Relaxed structures from a DFT study of Mn on Ni's site at the 1/2⟨110⟩ edge dislocation in Ni (Fm-3m)

They can include metastable forms and reference structures, such as a clean host or a free molecule. Learned potentials proposed many of the starting structures, and made any amorphous part.

The defect in the dipole's cell (MnNi743, net moment 480.8 μB), relaxed in RPBE with the first 500 atoms held:
744
Lattice="39.1815 0 0 0.065 24.6281 2.177 0 0 8.7077" pbc="T T T"
Ni 5.108 1.244 0.644
Ni 7.734 1.296 0.631
Ni 10.379 1.299 0.629
Ni 13.014 1.258 0.639
Ni 31.193 6.863 0.636
Ni 33.701 6.915 0.635
Ni 36.202 7.001 0.634
Ni 38.684 7.111 0.64
Ni 26.06 0.731 0.725
Ni 28.665 0.705 0.728
Ni 31.269 0.728 0.726
Ni 23.46 0.802 0.715
Ni 33.866 0.796 0.716
Ni 20.858 0.911 0.698
Ni 36.464 0.9 0.699
Ni 18.248 1.038 0.679
Ni 39.068 1.021 0.682
Ni 2.495 1.144 0.663
Ni 15.633 1.165 0.658
Ni 1.95 7.242 0.672
Ni 16.267 7.271 0.694
Ni 4.35 7.377 0.751
Ni 13.881 7.39 0.792
Ni 6.726 7.414 0.866
Ni 9.112 7.386 0.933
Ni 11.504 7.396 0.901
Ni 17.029 3.124 1.344
Ni 3.725 3.226 1.322
Ni 14.4 3.247 1.309
Ni 6.372 3.305 1.284
Ni 9.052 3.316 1.261
Ni 11.738 3.307 1.273
Ni 24.807 2.797 1.403
Ni 27.382 2.752 1.409
Ni 29.956 2.751 1.409
Ni 32.53 2.794 1.404
Ni 22.227 2.881 1.39
Ni 35.106 2.874 1.392
Ni 19.637 2.994 1.37
Ni 37.691 2.981 1.375
Ni 1.107 3.103 1.352
Ni 32.411 8.943 1.363
Ni 34.887 9.013 1.372
Ni 37.35 9.117 1.386
Ni 0.614 9.246 1.412
Ni 34.765 15.207 1.408
Ni 3.046 9.382 1.454
Ni 15.171 9.404 1.471
Ni 5.475 9.473 1.51
Ni 12.743 9.474 1.529
Ni 37.196 15.342 1.452
Ni 0.458 15.472 1.48
Ni 2.919 15.581 1.495
Ni 5.393 15.655 1.505
Ni 7.874 15.692 1.512
Ni 10.355 15.694 1.513
Ni 12.835 15.663 1.506
Ni 7.901 9.487 1.557
Ni 10.321 9.48 1.565
Ni 7.706 5.32 1.839
Ni 10.4 5.315 1.826
Ni 4.979 5.29 1.928
Ni 13.115 5.297 1.888
Ni 18.449 5.08 2.047
Ni 2.304 5.186 2.016
Ni 15.824 5.208 1.991
Ni 26.131 4.813 2.101
Ni 28.675 4.793 2.104
Ni 31.219 4.811 2.102
Ni 23.583 4.872 2.093
Ni 33.765 4.868 2.095
Ni 21.026 4.964 2.076
Ni 36.318 4.956 2.081
Ni 38.884 5.065 2.058
Ni 33.618 11.035 2.101
Ni 36.073 11.129 2.122
Ni 38.519 11.255 2.146
Ni 6.521 23.87 2.143
Ni 9.123 23.899 2.14
Ni 11.729 23.88 2.143
Ni 1.777 11.389 2.175
Ni 4.22 11.498 2.208
Ni 13.998 11.509 2.219
Ni 6.668 11.551 2.242
Ni 35.863 17.345 2.189
Ni 38.304 17.478 2.225
Ni 1.602 17.592 2.234
Ni 4.101 17.68 2.233
Ni 6.608 17.737 2.232
Ni 11.627 17.743 2.233
Ni 9.118 17.758 2.233
Ni 30.05 23.306 2.238
Ni 32.679 23.351 2.227
Ni 35.293 23.446 2.207
Ni 37.903 23.568 2.189
Ni 1.325 23.69 2.171
Ni 16.931 23.709 2.169
Ni 3.924 23.797 2.155
Ni 14.329 23.814 2.152
Ni 9.111 11.559 2.261
Ni 11.552 11.55 2.251
Ni 1.19 1.083 2.85
Ni 16.941 1.103 2.846
Ni 3.801 1.199 2.83
Ni 14.324 1.217 2.825
Ni 6.419 1.277 2.813
Ni 9.055 1.302 2.806
Ni 11.7 1.285 2.81
Ni 29.938 6.85 2.813
Ni 32.447 6.885 2.813
Ni 34.953 6.954 2.812
Ni 37.446 7.053 2.812
Ni 0.732 7.174 2.829
Ni 17.476 7.196 2.843
Ni 34.812 13.142 2.85
Ni 27.362 0.712 2.904
Ni 29.968 0.711 2.905
Ni 24.76 0.761 2.898
Ni 32.568 0.757 2.899
Ni 35.164 0.845 2.885
Ni 22.16 0.853 2.884
Ni 19.554 0.973 2.865
Ni 37.765 0.959 2.868
Ni 3.156 7.313 2.882
Ni 15.07 7.342 2.914
Ni 37.253 13.266 2.881
Ni 0.512 13.399 2.909
Ni 2.961 13.516 2.931
Ni 5.305 19.762 2.947
Ni 7.85 19.805 2.942
Ni 10.393 19.809 2.942
Ni 12.938 19.773 2.947
Ni 5.539 7.412 2.986
Ni 12.693 7.405 3.028
Ni 5.42 13.593 2.951
Ni 7.882 13.627 2.967
Ni 10.342 13.628 2.97
Ni 12.802 13.6 2.956
Ni 36.792 19.465 3.01
Ni 0.195 19.583 2.977
Ni 2.755 19.685 2.958
Ni 7.917 7.398 3.088
Ni 10.31 7.385 3.107
Ni 34.149 19.347 3.078
Ni 7.709 3.316 3.446
Ni 10.396 3.313 3.439
Ni 38.988 3.041 3.541
Ni 18.335 3.058 3.535
Ni 2.413 3.166 3.515
Ni 15.718 3.189 3.505
Ni 5.044 3.275 3.48
Ni 13.074 3.287 3.467
Ni 33.65 8.973 3.544
Ni 28.669 2.746 3.586
Ni 23.518 2.835 3.574
Ni 26.095 2.769 3.584
Ni 31.243 2.767 3.585
Ni 33.817 2.83 3.576
Ni 20.934 2.935 3.558
Ni 36.397 2.925 3.561
Ni 36.121 9.061 3.555
Ni 38.576 9.179 3.574
Ni 1.832 9.315 3.608
Ni 35.98 15.273 3.609
Ni 38.416 15.409 3.645
Ni 3.975 21.765 3.647
Ni 6.55 21.832 3.638
Ni 11.697 21.841 3.638
Ni 14.274 21.78 3.647
Ni 9.123 21.859 3.636
Ni 4.26 9.437 3.658
Ni 13.957 9.45 3.677
Ni 6.689 9.487 3.714
Ni 9.111 9.482 3.743
Ni 11.531 9.481 3.729
Ni 1.686 15.53 3.666
Ni 4.155 15.623 3.677
Ni 6.633 15.678 3.686
Ni 9.115 15.697 3.69
Ni 11.595 15.683 3.687
Ni 32.739 21.32 3.747
Ni 35.373 21.423 3.711
Ni 37.983 21.548 3.684
Ni 1.394 21.666 3.663
Ni 9.055 5.318 4.001
Ni 11.751 5.312 4.023
Ni 6.346 5.315 4.052
Ni 14.48 5.262 4.12
Ni 19.742 5.019 4.241
Ni 37.598 5.008 4.248
Ni 0.997 5.125 4.218
Ni 17.145 5.144 4.201
Ni 3.63 5.245 4.156
Ni 24.858 4.838 4.275
Ni 27.404 4.798 4.28
Ni 29.947 4.797 4.28
Ni 32.491 4.835 4.277
Ni 22.306 4.915 4.263
Ni 35.04 4.909 4.266
Ni 34.847 11.077 4.288
Ni 37.297 11.19 4.31
Ni 0.557 11.322 4.337
Ni 34.66 17.274 4.329
Ni 2.625 23.747 4.339
Ni 5.222 23.839 4.325
Ni 15.63 23.765 4.337
Ni 7.821 23.89 4.318
Ni 10.426 23.895 4.318
Ni 13.029 23.852 4.323
Ni 2.998 11.449 4.368
Ni 5.444 11.532 4.402
Ni 12.774 11.536 4.413
Ni 7.89 11.559 4.431
Ni 10.331 11.557 4.436
Ni 37.078 17.414 4.389
Ni 0.359 17.538 4.409
Ni 2.849 17.64 4.411
Ni 5.354 17.713 4.409
Ni 12.881 17.723 4.41
Ni 7.863 17.752 4.409
Ni 10.373 17.755 4.41
Ni 31.367 23.322 4.411
Ni 33.986 23.393 4.394
Ni 36.598 23.506 4.375
Ni 18.234 23.647 4.355
Ni 39.206 23.63 4.357
Ni 18.248 1.038 5.032
Ni 39.068 1.021 5.036
Ni 2.495 1.144 5.017
Ni 5.109 1.244 4.998
Ni 15.633 1.165 5.012
Ni 7.734 1.296 4.985
Ni 10.379 1.299 4.983
Ni 13.014 1.258 4.993
Ni 31.193 6.863 4.99
Ni 33.701 6.915 4.989
Ni 36.202 7.001 4.988
Ni 38.684 7.111 4.994
Ni 1.95 7.242 5.026
Ni 16.267 7.271 5.048
Ni 36.033 13.2 5.043
Ni 26.06 0.731 5.079
Ni 28.665 0.706 5.082
Ni 31.269 0.728 5.08
Ni 23.46 0.802 5.069
Ni 33.866 0.796 5.069
Ni 20.858 0.911 5.052
Ni 36.464 0.9 5.053
Ni 4.35 7.376 5.105
Ni 13.881 7.39 5.146
Ni 38.473 13.333 5.073
Ni 1.735 13.461 5.097
Ni 4.189 13.56 5.118
Ni 6.651 13.615 5.137
Ni 9.112 13.63 5.148
Ni 11.572 13.618 5.142
Ni 1.477 19.636 5.143
Ni 4.031 19.727 5.128
Ni 14.212 19.741 5.128
Ni 6.578 19.788 5.12
Ni 9.122 19.812 5.119
Ni 11.665 19.796 5.121
Ni 6.726 7.414 5.22
Ni 35.48 19.403 5.214
Ni 38.089 19.525 5.168
Ni 9.112 7.386 5.287
Ni 11.504 7.395 5.255
Ni 6.372 3.305 5.638
Ni 9.051 3.316 5.615
Ni 11.738 3.307 5.626
Ni 22.227 2.881 5.744
Ni 35.106 2.874 5.746
Ni 19.637 2.994 5.724
Ni 37.691 2.981 5.728
Ni 1.107 3.103 5.706
Ni 17.029 3.124 5.698
Ni 3.725 3.226 5.675
Ni 14.4 3.247 5.663
Ni 32.411 8.943 5.716
Ni 34.887 9.013 5.726
Ni 37.35 9.117 5.739
Ni 24.807 2.797 5.757
Ni 27.382 2.752 5.762
Ni 29.956 2.751 5.763
Ni 32.53 2.794 5.758
Ni 0.614 9.246 5.765
Ni 3.046 9.382 5.808
Ni 15.171 9.404 5.825
Ni 34.765 15.207 5.761
Ni 37.196 15.342 5.806
Ni 0.458 15.472 5.834
Ni 2.919 15.581 5.849
Ni 0.1 21.609 5.85
Ni 2.686 21.719 5.832
Ni 15.564 21.736 5.831
Ni 5.263 21.803 5.819
Ni 12.985 21.815 5.818
Ni 7.837 21.851 5.813
Ni 10.41 21.855 5.814
Ni 5.475 9.473 5.864
Ni 7.901 9.487 5.911
Ni 10.321 9.48 5.919
Ni 12.743 9.474 5.883
Ni 5.393 15.655 5.858
Ni 7.874 15.692 5.866
Ni 10.355 15.694 5.867
Ni 12.835 15.663 5.86
Ni 34.06 21.365 5.905
Ni 36.681 21.485 5.874
Ni 7.706 5.32 6.193
Ni 10.4 5.315 6.18
Ni 13.115 5.297 6.241
Ni 15.824 5.208 6.345
Ni 4.98 5.29 6.282
Ni 23.583 4.872 6.447
Ni 33.765 4.868 6.449
Ni 21.026 4.964 6.43
Ni 36.318 4.956 6.435
Ni 18.449 5.08 6.401
Ni 38.884 5.065 6.412
Ni 2.304 5.186 6.37
Ni 26.131 4.813 6.455
Ni 28.675 4.793 6.458
Ni 31.219 4.811 6.456
Ni 33.618 11.035 6.455
Ni 36.073 11.129 6.476
Ni 38.519 11.255 6.5
Ni 1.777 11.389 6.529
Ni 35.863 17.345 6.543
Ni 37.903 23.568 6.542
Ni 1.325 23.69 6.525
Ni 16.931 23.709 6.523
Ni 3.924 23.797 6.508
Ni 14.329 23.814 6.506
Ni 6.521 23.87 6.497
Ni 9.123 23.899 6.494
Ni 11.729 23.88 6.496
Ni 4.22 11.498 6.562
Ni 13.998 11.509 6.572
Ni 6.668 11.551 6.596
Ni 9.111 11.559 6.614
Ni 11.552 11.55 6.605
Ni 38.304 17.478 6.579
Ni 1.602 17.592 6.588
Ni 4.101 17.68 6.587
Ni 6.608 17.737 6.586
Ni 11.627 17.743 6.587
Ni 9.118 17.758 6.587
Ni 30.05 23.306 6.592
Ni 32.679 23.351 6.581
Ni 35.293 23.446 6.561
Ni 35.164 0.845 7.239
Ni 22.16 0.853 7.238
Ni 19.554 0.973 7.219
Ni 37.765 0.959 7.222
Ni 1.19 1.083 7.204
Ni 16.941 1.103 7.2
Ni 3.801 1.199 7.184
Ni 14.324 1.217 7.179
Ni 6.419 1.277 7.167
Ni 9.056 1.302 7.16
Ni 11.699 1.285 7.164
Ni 29.938 6.85 7.167
Ni 32.447 6.885 7.167
Ni 34.953 6.954 7.166
Ni 37.446 7.053 7.167
Ni 0.732 7.174 7.183
Ni 17.476 7.196 7.197
Ni 3.156 7.313 7.236
Ni 34.812 13.142 7.204
Ni 37.253 13.266 7.235
Ni 27.362 0.712 7.258
Ni 29.968 0.711 7.259
Ni 24.76 0.761 7.252
Ni 32.568 0.757 7.253
Ni 15.07 7.342 7.268
Ni 5.539 7.412 7.34
Ni 0.512 13.399 7.263
Ni 2.961 13.516 7.285
Ni 5.42 13.593 7.305
Ni 7.882 13.627 7.321
Ni 10.342 13.628 7.324
Ni 12.802 13.6 7.31
Ni 0.195 19.583 7.331
Ni 2.755 19.685 7.312
Ni 5.305 19.762 7.3
Ni 7.85 19.805 7.296
Ni 10.393 19.809 7.296
Ni 12.938 19.773 7.301
Ni 7.917 7.398 7.442
Ni 12.694 7.405 7.382
Ni 34.149 19.347 7.432
Ni 36.792 19.465 7.364
Ni 10.31 7.385 7.461
Ni 5.044 3.275 7.834
Ni 7.709 3.316 7.8
Ni 10.396 3.314 7.793
Ni 13.074 3.287 7.821
Ni 28.669 2.746 7.94
Ni 23.518 2.835 7.928
Ni 26.095 2.769 7.938
Ni 31.243 2.767 7.939
Ni 33.817 2.83 7.93
Ni 20.934 2.935 7.912
Ni 36.397 2.925 7.915
Ni 38.988 3.041 7.895
Ni 18.335 3.058 7.889
Ni 2.413 3.167 7.869
Ni 15.718 3.19 7.859
Ni 33.65 8.973 7.898
Ni 36.121 9.061 7.909
Ni 38.576 9.179 7.928
Ni 1.832 9.315 7.962
Ni 4.26 9.437 8.012
Ni 13.957 9.45 8.031
Ni 35.98 15.273 7.963
Ni 38.416 15.409 7.999
Ni 1.686 15.53 8.02
Ni 4.155 15.623 8.031
Ni 6.633 15.678 8.04
Ni 9.115 15.697 8.045
Ni 11.595 15.683 8.042
Ni 37.984 21.548 8.038
Ni 1.394 21.666 8.017
Ni 3.975 21.765 8.001
Ni 6.55 21.832 7.992
Ni 11.697 21.841 7.992
Ni 14.274 21.78 8.001
Ni 9.123 21.859 7.99
Ni 6.689 9.487 8.068
Ni 9.111 9.482 8.098
Ni 11.531 9.481 8.083
Ni 32.739 21.32 8.101
Ni 35.373 21.423 8.065
Ni 6.346 5.315 8.406
Ni 9.054 5.318 8.355
Ni 11.751 5.312 8.377
Ni 3.63 5.245 8.51
Ni 14.48 5.262 8.474
Ni 24.858 4.838 8.629
Ni 27.404 4.798 8.634
Ni 29.947 4.797 8.635
Ni 32.491 4.835 8.631
Ni 22.306 4.915 8.617
Ni 35.04 4.909 8.62
Ni 19.742 5.019 8.595
Ni 37.598 5.008 8.602
Ni 0.997 5.125 8.572
Ni 17.145 5.144 8.556
Ni 34.847 11.077 8.642
Ni 37.297 11.19 8.664
Ni 0.557 11.322 8.691
Ni 2.998 11.449 8.722
Ni 34.66 17.274 8.683
Ni 37.078 17.414 8.743
Ni 33.986 23.393 8.749
Ni 36.598 23.506 8.729
Ni 18.234 23.647 8.709
Ni 39.206 23.63 8.711
Ni 2.625 23.747 8.694
Ni 5.222 23.839 8.679
Ni 15.63 23.765 8.691
Ni 7.821 23.89 8.672
Ni 10.426 23.895 8.672
Ni 13.029 23.852 8.677
Ni 5.444 11.532 8.757
Ni 12.774 11.536 8.767
Ni 7.89 11.559 8.785
Ni 10.331 11.557 8.79
Ni 0.359 17.538 8.763
Ni 2.85 17.64 8.765
Ni 5.354 17.713 8.763
Ni 12.881 17.723 8.764
Ni 7.863 17.752 8.763
Ni 10.373 17.755 8.764
Ni 31.367 23.322 8.765
Ni 36.033 13.2 9.397
Ni 38.473 13.333 9.427
Ni 1.735 13.461 9.452
Ni 4.189 13.56 9.472
Ni 6.651 13.615 9.491
Ni 9.112 13.63 9.502
Ni 11.572 13.618 9.496
Ni 38.089 19.525 9.522
Ni 1.477 19.636 9.497
Ni 4.031 19.727 9.482
Ni 14.212 19.741 9.482
Ni 6.578 19.788 9.475
Ni 9.121 19.812 9.473
Ni 11.665 19.796 9.475
Ni 35.48 19.403 9.569
Ni 36.681 21.485 10.228
Ni 0.1 21.609 10.204
Ni 2.686 21.719 10.186
Ni 15.564 21.736 10.185
Ni 5.263 21.803 10.173
Ni 12.985 21.815 10.173
Ni 7.837 21.851 10.168
Ni 10.41 21.855 10.168
Ni 34.06 21.365 10.259
Ni 28.683 6.847 0.636
Ni 23.667 6.92 0.636
Ni 26.174 6.865 0.636
Ni 21.171 7.009 0.637
Ni 18.698 7.128 0.649
Ni 24.97 8.945 1.365
Ni 27.449 8.913 1.356
Ni 29.93 8.911 1.356
Ni 22.497 9.018 1.376
Ni 20.04 9.131 1.393
Ni 17.599 9.268 1.423
Ni 25.075 15.134 1.358
Ni 32.338 15.127 1.351
Ni 22.633 15.218 1.415
Ni 20.206 15.355 1.448
Ni 17.764 15.489 1.48
Ni 15.306 15.595 1.496
Ni 28.706 17.22 1.935
Ni 26.317 17.203 1.983
Ni 31.093 17.195 1.989
Ni 23.775 11.031 2.112
Ni 26.234 10.991 2.083
Ni 28.695 10.974 2.074
Ni 31.156 10.986 2.083
Ni 21.323 11.141 2.125
Ni 23.936 17.223 2.086
Ni 33.469 17.216 2.103
Ni 18.879 11.272 2.151
Ni 16.441 11.41 2.183
Ni 21.543 17.356 2.179
Ni 19.106 17.493 2.223
Ni 16.63 17.608 2.233
Ni 14.133 17.693 2.233
Ni 27.405 23.309 2.238
Ni 24.773 23.357 2.227
Ni 22.153 23.456 2.208
Ni 19.539 23.583 2.188
Ni 24.92 6.887 2.813
Ni 27.428 6.851 2.813
Ni 22.417 6.96 2.813
Ni 19.93 7.065 2.817
Ni 27.479 13.049 2.787
Ni 29.92 13.045 2.788
Ni 25.034 13.073 2.818
Ni 32.365 13.067 2.815
Ni 22.588 13.151 2.853
Ni 20.148 13.278 2.881
Ni 17.708 13.417 2.91
Ni 15.259 13.531 2.934
Ni 20.64 19.478 3.018
Ni 18.05 19.599 2.979
Ni 15.488 19.701 2.958
Ni 23.296 19.355 3.09
Ni 26.025 19.296 3.187
Ni 28.722 19.288 3.222
Ni 31.426 19.288 3.183
Ni 26.209 8.925 3.537
Ni 28.69 8.908 3.531
Ni 31.171 8.922 3.535
Ni 23.733 8.976 3.549
Ni 26.293 15.124 3.502
Ni 28.706 15.123 3.479
Ni 31.125 15.117 3.502
Ni 21.267 9.072 3.56
Ni 18.817 9.197 3.582
Ni 16.384 9.34 3.622
Ni 23.854 15.164 3.553
Ni 33.552 15.156 3.557
Ni 21.412 15.282 3.605
Ni 18.986 15.424 3.644
Ni 16.537 15.546 3.665
Ni 14.071 15.634 3.678
Ni 24.709 21.328 3.749
Ni 22.067 21.431 3.714
Ni 19.451 21.563 3.686
Ni 16.856 21.684 3.663
Ni 27.383 21.293 3.781
Ni 30.069 21.288 3.779
Ni 27.507 17.217 4.124
Ni 29.901 17.211 4.127
Ni 25.123 17.202 4.207
Ni 32.28 17.189 4.221
Ni 25.005 11.01 4.273
Ni 27.466 10.978 4.253
Ni 29.926 10.976 4.253
Ni 32.387 11.005 4.268
Ni 22.547 11.085 4.294
Ni 20.098 11.203 4.313
Ni 17.66 11.342 4.343
Ni 22.741 17.276 4.313
Ni 15.22 11.466 4.377
Ni 20.331 17.425 4.385
Ni 17.872 17.554 4.407
Ni 15.384 17.655 4.41
Ni 26.086 23.327 4.411
Ni 28.728 23.303 4.417
Ni 23.462 23.4 4.394
Ni 20.846 23.517 4.375
Ni 28.683 6.846 4.99
Ni 23.667 6.919 4.99
Ni 26.174 6.864 4.99
Ni 21.171 7.008 4.99
Ni 18.698 7.127 5.003
Ni 28.7 13.046 4.962
Ni 23.811 13.107 5.013
Ni 26.259 13.055 4.977
Ni 31.142 13.05 4.976
Ni 33.589 13.096 5.009
Ni 21.366 13.208 5.044
Ni 18.928 13.349 5.074
Ni 16.485 13.478 5.099
Ni 14.031 13.571 5.122
Ni 16.768 19.653 5.144
Ni 21.962 19.41 5.224
Ni 19.341 19.54 5.173
Ni 24.67 19.328 5.315
Ni 32.792 19.306 5.309
Ni 27.376 19.29 5.393
Ni 30.069 19.285 5.39
Ni 24.97 8.944 5.719
Ni 27.451 8.909 5.709
Ni 29.931 8.91 5.71
Ni 22.498 9.018 5.73
Ni 20.038 9.127 5.746
Ni 25.075 15.137 5.691
Ni 27.496 15.123 5.663
Ni 29.915 15.119 5.661
Ni 32.338 15.126 5.704
Ni 22.633 15.216 5.748
Ni 17.599 9.268 5.777
Ni 20.206 15.353 5.805
Ni 17.764 15.488 5.832
Ni 15.306 15.595 5.849
Ni 26.045 21.308 5.946
Ni 31.408 21.295 5.943
Ni 23.384 21.373 5.907
Ni 20.758 21.495 5.875
Ni 18.153 21.625 5.851
Ni 28.726 21.289 5.962
Ni 26.309 17.205 6.336
Ni 28.704 17.219 6.289
Ni 31.093 17.194 6.342
Ni 26.241 10.978 6.435
Ni 28.697 10.973 6.428
Ni 31.157 10.985 6.436
Ni 23.932 17.241 6.433
Ni 23.775 11.041 6.458
Ni 21.316 11.126 6.476
Ni 18.878 11.272 6.505
Ni 16.44 11.409 6.536
Ni 33.468 17.216 6.456
Ni 21.545 17.349 6.536
Ni 19.54 23.582 6.542
Ni 19.106 17.492 6.577
Ni 16.63 17.608 6.587
Ni 14.133 17.693 6.587
Ni 27.406 23.31 6.593
Ni 24.772 23.357 6.581
Ni 22.154 23.456 6.561
Ni 27.481 13.046 7.142
Ni 29.922 13.044 7.142
Ni 24.92 6.887 7.167
Ni 27.428 6.851 7.167
Ni 22.417 6.96 7.167
Ni 19.93 7.064 7.171
Ni 22.582 13.139 7.201
Ni 25.04 13.064 7.165
Ni 32.366 13.066 7.169
Ni 20.146 13.277 7.236
Ni 17.707 13.416 7.264
Ni 15.259 13.53 7.288
Ni 18.051 19.599 7.333
Ni 15.488 19.701 7.312
Ni 23.299 19.362 7.444
Ni 20.644 19.476 7.371
Ni 26.023 19.3 7.542
Ni 31.426 19.288 7.537
Ni 28.722 19.288 7.576
Ni 28.718 15.122 7.832
Ni 26.209 8.923 7.891
Ni 28.69 8.908 7.886
Ni 31.171 8.922 7.89
Ni 23.733 8.979 7.901
Ni 21.266 9.069 7.915
Ni 18.817 9.197 7.937
Ni 26.296 15.123 7.852
Ni 31.128 15.117 7.856
Mn 23.856 15.172 7.907
Ni 33.552 15.156 7.911
Ni 16.385 9.34 7.976
Ni 21.412 15.284 7.961
Ni 18.975 15.425 7.998
Ni 16.535 15.546 8.019
Ni 14.071 15.634 8.032
Ni 19.453 21.562 8.039
Ni 16.857 21.684 8.017
Ni 24.708 21.33 8.104
Ni 27.383 21.293 8.135
Ni 30.069 21.288 8.133
Ni 22.067 21.434 8.067
Ni 27.513 17.215 8.475
Ni 29.905 17.212 8.481
Ni 25.005 11.009 8.624
Ni 27.464 10.979 8.607
Ni 29.925 10.976 8.607
Ni 32.387 11.005 8.622
Ni 22.547 11.084 8.646
Ni 25.138 17.216 8.571
Ni 32.282 17.19 8.575
Ni 20.1 11.204 8.668
Ni 17.66 11.343 8.697
Ni 15.22 11.467 8.731
Ni 22.738 17.299 8.675
Ni 20.328 17.426 8.738
Ni 23.462 23.401 8.749
Ni 20.845 23.519 8.728
Ni 17.87 17.555 8.762
Ni 15.383 17.655 8.764
Ni 26.086 23.326 8.765
Ni 28.728 23.303 8.771
Ni 28.699 13.046 9.314
Ni 26.255 13.059 9.328
Ni 31.142 13.051 9.33
Ni 23.81 13.095 9.371
Ni 33.589 13.096 9.363
Ni 21.37 13.213 9.396
Ni 18.929 13.35 9.427
Ni 16.485 13.478 9.453
Ni 14.031 13.571 9.476
Ni 19.34 19.541 9.526
Ni 16.767 19.654 9.498
Ni 21.952 19.43 9.584
Ni 24.65 19.321 9.676
Ni 27.374 19.289 9.745
Ni 30.069 19.286 9.744
Ni 32.792 19.307 9.663
Ni 27.497 15.123 10.013
Ni 29.915 15.119 10.016
Ni 20.755 21.501 10.231
Ni 18.152 21.626 10.204
Ni 26.042 21.303 10.298
Ni 28.725 21.289 10.316
Ni 31.408 21.296 10.296
Ni 23.383 21.377 10.263
